Relaxed surfaces of NdZrCrB6 (Pbam)

Miller indices refer to the conventional cell with roughly a = 9.2 Å, b = 11.5 Å, c = 3.5 Å. A slab's termination, or an adsorbate's site, needn't be the most stable one. Unless it was free, the lattice is the bulk crystal's, which may come from another functional.

A (231) slab (120 B, 20 Cr, 20 Nd and 20 Zr atoms), relaxed in r2SCAN:
180
Lattice="11.5616 0 0 -5.017 14.3007 0 0 0 26.0579" pbc="T T F"
B 2.553 4.239 7.933
Zr 3.949 6.27 7.928
Cr 0.353 3.556 8.035
B 1.576 5.529 7.956
Nd 4.53 13.809 8.037
B 10.068 2.156 8.094
B 6.317 6.875 8.123
Nd 8.1 9.119 8.104
B 1.891 12.597 8.057
B 5.387 8.275 8.193
Cr 0.984 10.63 8.227
B 3.018 11.389 8.218
B -0.635 9.131 8.312
B 5.458 1.082 8.388
B 8.28 4.742 8.428
B -2.653 11.674 8.4
Zr 7.612 2.392 8.513
Nd -0.898 6.381 8.545
Zr -0.442 13.048 8.515
B -4.406 13.998 8.506
Nd 2.753 1.594 8.553
B -0.087 1.346 8.73
B 9.692 3.716 8.736
B -1.265 10.664 8.741
B 1.734 14.265 8.72
B 7.817 6.337 8.846
B 4.003 4.007 8.891
Cr 6.171 4.806 8.918
B 1.801 6.982 8.95
Cr 6.796 11.874 9.014
B -2.942 13.222 9.048
B 5.205 2.692 9.109
B 0.752 8.501 9.085
Zr 3.221 9.106 9.103
B 5.613 9.81 9.132
B 4.541 11.241 9.159
B 0.439 2.497 10.031
B -0.637 3.952 10.05
B -0.193 11.086 10.121
B 7.933 0.537 10.153
Zr 1.812 4.677 10.21
B 4.271 5.264 10.176
B 3.2 6.793 10.246
Cr 9.771 1.91 10.266
B 8.716 7.385 10.3
B 1.019 9.759 10.317
Cr -1.169 8.963 10.388
B 6.233 3.172 10.505
B 6.819 10.045 10.452
B 5.081 12.368 10.494
B -1.786 13.802 10.488
Nd 5.951 7.442 10.614
Nd 2.342 12.207 10.605
Zr 5.424 0.771 10.795
Zr -2.572 11.364 10.812
B 8.184 8.959 10.948
B 4.312 14.056 10.943
B 7.598 2.08 11.002
Nd 8.491 4.699 11.03
B -0.392 12.677 11.017
Cr 3.994 3.16 11.106
Nd -4.493 14.266 11.059
B 1.821 2.369 11.189
B 5.697 4.75 11.164
B -0.383 5.34 11.233
B -1.437 6.857 11.295
Cr 4.635 10.194 11.268
B 6.5 11.577 11.305
B 3.005 1.074 11.385
Zr 1.014 7.46 11.374
B 3.449 8.185 11.446
B 2.399 9.609 11.485
B 9.824 0.864 12.302
B 8.776 2.287 12.328
B -2.346 9.408 12.343
Zr -0.362 3.033 12.409
B 2.106 3.619 12.433
Cr 7.594 0.28 12.508
B 1.021 5.17 12.515
B -1.149 8.11 12.537
B 0.682 13.206 12.478
B 6.511 5.713 12.656
Cr 8.229 7.315 12.657
B 4.036 1.538 12.755
Nd 3.739 5.793 12.811
B 4.627 8.392 12.77
Nd 0.141 10.536 12.793
B 2.929 10.705 12.786
B -3.976 12.131 12.77
Zr 6.802 9.714 13.015
Zr -1.785 13.422 13.043
Nd 6.295 3.042 13.247
B 5.407 0.443 13.288
B 5.998 7.297 13.303
B -2.568 11.005 13.288
B 2.088 12.431 13.272
Nd 4.876 12.6 13.265
Cr 1.805 1.52 13.401
B 3.523 3.122 13.401
B 11.183 0.725 13.521
B 9.013 3.665 13.543
Cr 2.44 8.555 13.55
B 7.928 5.217 13.625
Zr -1.166 5.802 13.649
B 4.334 9.93 13.58
B 1.258 6.548 13.73
B -4.199 13.728 13.715
B 0.21 7.971 13.756
B 6.585 0.65 14.612
B 2.618 13.526 14.573
Zr 9.021 1.375 14.684
B 7.029 7.761 14.673
B -0.091 1.978 14.763
B -1.145 3.495 14.824
B -1.483 11.559 14.753
Cr 0.382 12.942 14.79
B 4.337 4.085 14.894
B 8.213 6.467 14.869
Nd 1.543 4.136 15.028
Cr 6.04 5.675 14.952
Nd -2.051 8.87 14.999
B 5.409 10.459 15.041
B 2.437 6.755 15.056
B 0.705 9.08 15.115
B -3.167 14.177 15.11
Zr -3.973 11.771 15.246
Zr 4.61 8.064 15.263
Nd 4.083 1.393 15.444
Nd 2.675 10.928 15.453
B 3.801 5.663 15.553
B 6.803 9.334 15.57
B -0.064 10.768 15.563
B -1.802 13.091 15.606
B 3.998 13.377 15.741
Cr 6.187 14.173 15.67
B 1.318 1.45 15.757
B 6.834 2.042 15.812
Zr 8.222 4.159 15.848
Cr 0.263 6.925 15.792
B 5.763 3.571 15.882
B 2.101 8.298 15.904
B 5.21 12.05 15.937
B -0.891 4.883 16.008
B -1.967 6.338 16.027
B 4.83 6.143 16.949
B 0.475 11.894 16.899
B -0.597 13.326 16.926
B 9.282 0.334 16.973
B 7.959 9.914 17.01
Cr -1.779 11.262 17.044
Zr 1.796 14.029 16.955
B 8.233 1.853 17.108
Cr 3.863 4.029 17.14
B 2.217 2.498 17.212
B 6.031 4.828 17.167
B 0.342 5.12 17.322
B -1.441 7.489 17.328
B 3.283 8.87 17.338
B 6.282 12.472 17.317
Nd -0.63 2.454 17.513
Zr 2.422 6.443 17.545
Nd 7.282 7.241 17.505
Zr 5.459 10.087 17.543
B 1.754 4.094 17.63
B -2.139 9.138 17.551
B 4.576 7.753 17.67
B -3.892 11.462 17.658
B 5.653 14.005 17.747
B 1.999 11.747 17.84
Cr 4.033 12.506 17.831
B 4.647 0.56 17.865
B 3.718 1.961 17.935
Cr 9.681 5.279 18.023
B -0.034 6.68 17.964
Nd 0.487 9.326 18.02
B 3.126 10.538 18.002
Nd -3.083 14.017 17.953
Zr 6.085 2.565 18.129
B 8.458 3.306 18.102
B 7.481 4.596 18.125

A (010) slab (24 B, 4 Cr, 4 Nd and 4 Zr atoms, net moment 0.7 μB), relaxed in r2SCAN with the first 14 atoms held:
36
Lattice="3.5512 0 0 0 9.1229 0 0 0 26.5699" pbc="T T F"
B 1.776 6.431 11.128
B 1.776 0.145 11.361
B 1.776 3.377 11.712
Cr 0 7.82 11.722
Zr 0 5.063 12.355
Nd 0 1.615 12.864
B 1.776 6.816 12.859
B 1.776 8.609 13.025
B 1.776 3.671 13.545
B 1.776 5.451 14.144
B 1.776 0.514 14.663
B 1.776 2.307 14.829
Nd 0 7.508 14.825
Zr 0 4.06 15.333
B 1.776 0.761 8.119
B 1.776 8.374 8.514
Nd 0 6.209 8.917
B 1.776 2.236 8.961
B 1.776 3.923 9.081
Zr 0 0.554 9.628
Cr 0 3.266 10.102
B 1.776 7.917 10.196
B 1.776 4.738 10.56
B 1.776 1.883 10.78
B 1.776 5.75 15.93
Cr 0 1.305 16.005
B 1.776 8.977 16.348
B 1.776 2.69 16.582
B 1.776 7.261 16.871
B 1.776 4.401 17.098
B 1.776 1.196 17.484
Cr 0 5.879 17.523
Zr 0 8.541 18.192
B 1.776 5.149 18.632
B 1.776 6.825 18.57
Nd 0 3.048 18.711

A (041) slab (120 B, 20 Cr, 20 Nd and 20 Zr atoms), relaxed in r2SCAN:
180
Lattice="9.1229 0 0 0 18.3199 0 0 0 26.0175" pbc="T T F"
B 6.859 5.181 7.98
Nd 7.526 7.956 7.958
B 6.826 14.341 7.98
Nd 6.159 17.116 7.958
B 7.929 0.835 8.103
Cr 7.83 3.203 8.129
B 8.496 5.366 8.115
B 5.756 9.995 8.103
Cr 5.855 12.362 8.129
B 5.188 14.526 8.115
B 4.717 1.021 8.393
B 3.736 5.747 8.444
B 8.967 10.181 8.393
B 0.826 14.907 8.444
Zr 5.046 3.605 8.497
Zr 8.638 12.765 8.497
B 1.864 1.071 8.602
B 6.403 1.436 8.646
Zr 4.077 8.251 8.563
B 2.697 10.231 8.602
B 7.282 10.596 8.646
Zr 0.485 17.411 8.563
Nd 1.64 3.975 8.675
B 5.427 6.061 8.704
Nd 2.921 13.135 8.675
B 8.257 15.221 8.704
B 0.181 1.542 8.847
B 4.38 10.702 8.847
B 3.365 1.758 9.107
B 0.489 6.433 9.086
Cr 1.3 8.65 9.064
B 1.196 10.918 9.107
B 4.072 15.593 9.086
Cr 3.262 17.81 9.064
B 2.327 6.552 9.211
B 2.234 15.712 9.211
B 6.796 2.534 10.018
B 6.888 11.694 10.018
B 8.64 2.64 10.149
B 5.767 7.307 10.126
B 5.044 11.8 10.149
B 7.917 16.467 10.126
Cr 7.81 0.455 10.279
Cr 5.874 9.615 10.279
B 8.968 7.505 10.406
B 4.716 16.665 10.406
B 3.658 3.003 10.514
Nd 7.496 5.194 10.497
B 0.903 12.163 10.514
Nd 6.188 14.354 10.497
B 2.692 7.644 10.609
B 1.87 16.804 10.609
Zr 5.083 0.863 10.78
Zr 4.052 5.505 10.839
B 7.262 7.887 10.848
Zr 8.601 10.023 10.78
Zr 0.509 14.665 10.839
B 6.422 17.047 10.848
B 5.434 3.377 10.983
B 8.25 12.537 10.983
B 4.418 8.018 11.053
B 0.144 17.178 11.053
Nd 1.612 1.202 11.171
Nd 2.949 10.362 11.171
Cr 1.301 5.894 11.252
B 1.181 8.226 11.343
Cr 3.26 15.054 11.252
B 3.38 17.386 11.343
B 0.522 3.697 11.362
B 4.04 12.857 11.362
B 2.304 3.817 11.472
B 2.257 12.976 11.472
B 6.871 8.946 12.243
B 6.813 18.106 12.243
B 5.74 4.52 12.44
B 5.076 9.062 12.363
B 7.944 13.68 12.44
B 8.608 18.222 12.363
Cr 5.868 6.866 12.489
Cr 7.817 16.026 12.489
Nd 7.507 2.419 12.653
B 8.985 4.74 12.69
Nd 6.177 11.579 12.653
B 4.7 13.9 12.69
B 3.671 0.23 12.778
B 2.683 4.889 12.849
B 0.89 9.39 12.778
B 1.878 14.049 12.849
Zr 8.617 7.263 12.957
Zr 5.067 16.423 12.957
Zr 4.055 2.741 13.06
Zr 0.506 11.901 13.06
B 5.451 0.614 13.239
B 7.245 5.115 13.168
B 8.233 9.774 13.239
B 6.44 14.275 13.168
B 4.423 5.264 13.328
B 0.138 14.424 13.328
Nd 2.946 7.585 13.365
Nd 1.616 16.745 13.365
Cr 1.306 3.138 13.528
Cr 3.255 12.298 13.528
B 1.179 5.484 13.577
B 3.382 14.644 13.577
B 0.515 0.942 13.655
B 4.047 10.102 13.655
B 2.31 1.058 13.774
B 2.252 10.218 13.774
B 6.866 6.187 14.545
B 6.818 15.347 14.545
B 5.743 1.778 14.675
B 5.083 6.307 14.656
B 7.942 10.938 14.675
B 8.601 15.467 14.656
Cr 5.863 4.11 14.765
Nd 6.174 8.802 14.846
Cr 7.822 13.27 14.765
Nd 7.511 17.962 14.846
B 8.979 1.986 14.965
B 0.873 6.627 15.035
B 4.705 11.146 14.965
B 3.689 15.787 15.035
B 2.701 2.117 15.17
Zr 8.614 4.499 15.179
Zr 0.522 9.141 15.237
B 1.861 11.277 15.17
Zr 5.071 13.659 15.179
Zr 4.04 18.301 15.237
B 7.253 2.36 15.409
B 6.431 11.52 15.409
Nd 2.934 4.81 15.521
B 8.22 7.001 15.503
Nd 1.627 13.97 15.521
B 5.465 16.161 15.503
B 4.406 2.499 15.611
B 0.155 11.659 15.611
Cr 1.313 0.389 15.739
Cr 3.249 9.549 15.739
B 1.205 2.697 15.891
B 4.079 7.364 15.869
B 3.356 11.857 15.891
B 0.483 16.524 15.869
B 2.234 7.47 15.999
B 2.327 16.63 15.999
B 6.889 3.452 16.806
B 6.796 12.612 16.806
B 5.051 3.571 16.931
B 7.927 8.246 16.91
B 8.633 12.731 16.931
B 5.757 17.406 16.91
Cr 5.861 1.354 16.953
Cr 7.823 10.514 16.953
B 4.742 8.462 17.171
B 8.942 17.622 17.171
B 0.866 3.943 17.313
Nd 6.202 6.029 17.343
B 3.695 13.103 17.313
Nd 7.483 15.188 17.343
B 1.841 8.568 17.372
B 6.426 8.933 17.415
B 2.72 17.728 17.372
B 7.259 18.093 17.415
Zr 8.638 1.753 17.455
Zr 0.485 6.399 17.521
Zr 5.046 10.913 17.455
Zr 4.077 15.558 17.521
B 8.297 4.257 17.573
B 0.156 8.983 17.625
B 5.387 13.417 17.573
B 4.406 18.143 17.625
B 1.194 0.009 17.914
B 3.935 4.639 17.903
Cr 3.268 6.801 17.888
B 3.367 9.169 17.914
B 0.627 13.799 17.903
Cr 1.293 15.961 17.888
B 2.297 4.823 18.038
B 2.264 13.983 18.038
Nd 2.964 2.048 18.059
Nd 1.597 11.208 18.059

A (311) slab (120 B, 20 Cr, 20 Nd and 20 Zr atoms), relaxed in r2SCAN:
180
Lattice="12.1018 0 0 -3.1262 13.673 0 0 0 26.1644" pbc="T T F"
Zr 0.941 8.922 7.939
B -0.635 10.816 7.921
B 0.874 11.385 8.003
B 1.594 1.617 8.113
Nd 2.526 4.133 8.071
B 0.868 6.504 8.107
Cr -0.675 13.124 8.054
Nd 8.013 6.269 8.227
B 2.463 6.987 8.251
B 7.611 9.01 8.257
B 10.808 0.337 8.426
B 10.395 5.023 8.38
B 6.119 8.352 8.357
Cr 5.966 10.55 8.412
B 4.874 12.623 8.407
Zr 11.472 2.692 8.482
B 7.452 3.656 8.537
Nd 8.885 11.373 8.481
Zr 8.586 1.349 8.643
B 4.666 2.597 8.568
Nd 2.36 13.524 8.617
B 0.437 0.486 8.739
B 3.21 1.553 8.783
B -0.057 5.165 8.775
Cr -1.11 7.153 8.818
B -1.293 9.465 8.844
B 9.195 3.822 8.909
B 6.503 12.781 8.928
B 9.205 8.676 9.038
B 2.19 10.774 9.02
B 6.323 2.503 9.096
Cr 5.461 4.586 9.109
B 3.829 6.311 9.244
Zr 3.839 8.827 9.197
B 3.946 11.385 9.187
B 5.492 6.945 9.265
B -1.764 13.307 10.031
B 3.049 0.276 10.088
B -0.172 8.87 10.148
B 0.574 4.082 10.175
Zr -0.07 11.383 10.228
Cr 1.423 1.958 10.283
B 1.584 9.464 10.287
B 6.661 11.563 10.298
B 9.785 2.753 10.38
B 9.377 7.505 10.434
B 5.035 10.755 10.448
B 6.91 1.41 10.5
B 3.69 5.056 10.561
B 6.414 6.131 10.599
Nd 1.461 6.634 10.633
Cr 4.878 13.05 10.599
Zr 10.394 5.194 10.782
Nd 7.013 8.802 10.777
Zr 7.563 3.886 10.935
Nd 10.978 0.244 11.001
B -0.555 2.949 10.961
B 2.159 4.012 10.992
Cr -2.151 9.709 11.04
B 8.561 1.549 11.141
Nd 4.387 2.395 11.118
B -1.067 7.649 11.085
B 8.159 6.333 11.178
B -2.318 12 11.162
B 8.2 11.208 11.332
B 1.148 13.296 11.31
B 6.009 0.204 11.435
B 5.299 4.992 11.387
Cr 4.427 7.133 11.367
B 2.826 8.818 11.529
Zr 2.794 11.364 11.462
B 4.481 9.452 11.589
B 0.33 2.162 12.299
B 1.984 2.793 12.348
Zr 2.021 0.244 12.421
B -1.212 11.386 12.417
B 8.711 0.403 12.528
Cr 0.374 4.469 12.515
B -0.502 6.633 12.501
B 0.561 11.989 12.559
B 8.731 5.289 12.665
B 8.366 10.057 12.73
B 3.988 13.267 12.686
Cr 6.948 1.906 12.826
B 5.855 3.971 12.806
B 2.679 7.597 12.845
Nd 0.423 9.197 12.837
B 5.369 8.653 12.912
Zr 9.359 7.737 12.999
Nd 5.958 11.353 12.955
Nd 9.909 2.79 13.21
Zr 6.508 6.406 13.165
Nd 3.342 4.946 13.328
B 10.498 5.489 13.253
B 1.086 6.545 13.32
Cr 8.919 12.237 13.338
B 7.501 4.086 13.435
B -2.089 10.172 13.358
B 11.879 0.876 13.478
B 7.136 8.854 13.499
B 10.282 0.067 13.636
B 3.204 2.154 13.606
Cr 3.391 9.673 13.649
Zr 4.871 0.226 13.744
B 4.977 2.757 13.747
B 4.267 7.51 13.663
B 1.781 11.35 13.816
B 3.435 11.981 13.866
B -0.716 4.691 14.575
B 0.939 5.325 14.635
B 0.883 0.266 14.729
Zr 0.971 2.778 14.703
B 7.667 2.935 14.833
Cr -0.662 7.009 14.798
B -1.534 9.151 14.778
B 2.618 0.847 14.855
B 6.084 2.143 15.003
B 7.708 7.809 14.987
Nd -0.622 11.748 15.046
B 7.306 12.594 15.023
Cr 5.916 4.434 15.124
B 4.833 6.493 15.08
Nd 8.015 0.226 15.163
B 1.606 10.131 15.172
Zr 8.304 10.257 15.23
B 4.32 11.194 15.203
Nd 8.854 5.341 15.388
Zr 5.473 8.949 15.383
Nd 2.304 7.509 15.531
Cr 10.989 1.093 15.565
B 9.453 8.012 15.565
B 0.075 9.087 15.604
B 10.832 3.387 15.716
B 6.49 6.638 15.731
B 8.957 12.733 15.664
B 6.082 11.39 15.785
B 9.206 2.58 15.866
Zr 3.835 2.76 15.937
B 2.181 4.679 15.878
Cr 2.343 12.185 15.882
B 3.937 5.273 16.016
B 3.192 10.061 15.989
B 3.843 0.194 16.077
B 5.529 0.836 16.133
B 10.375 7.198 16.9
B -0.064 7.832 16.921
B -0.181 2.758 16.977
Zr -0.074 5.316 16.968
B 1.575 3.369 17.145
B 6.662 5.467 17.127
Cr -1.696 9.557 17.055
B -2.558 11.64 17.069
B 9.364 1.362 17.237
B 5.058 4.678 17.321
Cr 4.875 6.99 17.347
B 6.672 10.321 17.256
B 3.823 8.978 17.389
B 0.555 12.59 17.381
B 3.328 13.657 17.425
Nd 1.405 0.619 17.548
Zr 7.281 12.794 17.521
B 8.415 10.487 17.627
B -0.9 11.546 17.597
B 8.185 0.133 17.739
Nd 6.982 2.77 17.683
Zr 4.395 11.451 17.683
B 10.993 1.52 17.757
Cr 9.901 3.592 17.753
B 9.748 5.791 17.807
B 5.472 9.12 17.784
B 8.256 5.133 17.908
B 1.302 7.155 17.913
Nd 7.854 7.873 17.938
Cr 4.441 1.019 18.11
B 2.897 7.639 18.057
Nd 1.239 10.01 18.094
B 2.171 12.526 18.052
B 2.891 2.758 18.162
B 4.4 3.327 18.244
Zr 2.824 5.22 18.225

A (010) slab (48 B, 8 Cr, 8 Nd and 8 Zr atoms), relaxed in r2SCAN:
72
Lattice="7.1024 0 0 0 9.1229 0 0 0 27.6885" pbc="T T F"
B 1.776 0.803 8.123
B 1.776 8.415 8.489
B 1.776 2.257 8.965
B 5.327 3.974 9.045
Nd 3.555 6.122 8.95
Nd 7.099 6.122 8.95
B 5.327 2.309 9.127
B 1.776 3.943 9.075
Zr 3.662 0.556 9.538
Zr 6.992 0.556 9.538
Cr 3.567 3.252 10.149
Cr 7.086 3.252 10.149
B 1.776 7.924 10.164
B 5.327 7.919 10.23
B 1.776 4.729 10.562
B 5.327 4.725 10.577
B 1.776 1.855 10.766
B 5.327 1.889 10.846
B 1.776 6.427 11.084
B 5.327 6.429 11.11
B 5.327 0.141 11.379
B 1.776 0.157 11.357
B 1.776 3.367 11.718
Cr 3.558 7.815 11.684
Cr 7.096 7.815 11.684
B 5.327 3.385 11.77
Zr 0 5.062 12.34
Zr 3.551 5.062 12.34
B 1.776 6.817 12.83
Nd 0.002 1.619 12.87
Nd 3.549 1.619 12.87
B 5.327 6.814 12.856
B 1.776 8.613 13.006
B 5.327 8.603 13.033
B 1.776 3.667 13.54
B 5.327 3.679 13.568
B 1.776 5.444 14.121
B 5.327 5.455 14.148
B 1.776 0.52 14.656
B 5.327 0.51 14.683
B 1.776 2.309 14.833
Nd 3.553 7.504 14.819
Nd 7.101 7.504 14.819
B 5.327 2.305 14.858
Zr 0 4.06 15.349
Zr 3.551 4.06 15.349
B 1.776 5.737 15.918
Cr 0.007 1.308 16.005
Cr 3.545 1.308 16.005
B 5.327 5.755 15.971
B 1.776 8.981 16.31
B 5.327 8.965 16.331
B 1.776 2.693 16.579
B 5.327 2.696 16.605
B 1.776 7.233 16.843
B 5.327 7.268 16.923
B 1.776 4.397 17.111
B 5.327 4.394 17.126
B 1.776 1.203 17.459
B 5.327 1.199 17.525
Cr 0.016 5.87 17.54
Cr 3.535 5.87 17.54
Zr 0.111 8.567 18.151
Zr 3.44 8.567 18.151
B 1.776 5.148 18.643
B 5.327 5.179 18.613
B 1.776 6.813 18.562
Nd 0.004 3.001 18.738
Nd 3.548 3.001 18.738
B 5.327 6.865 18.723
B 5.327 0.707 19.199
B 5.327 8.32 19.566
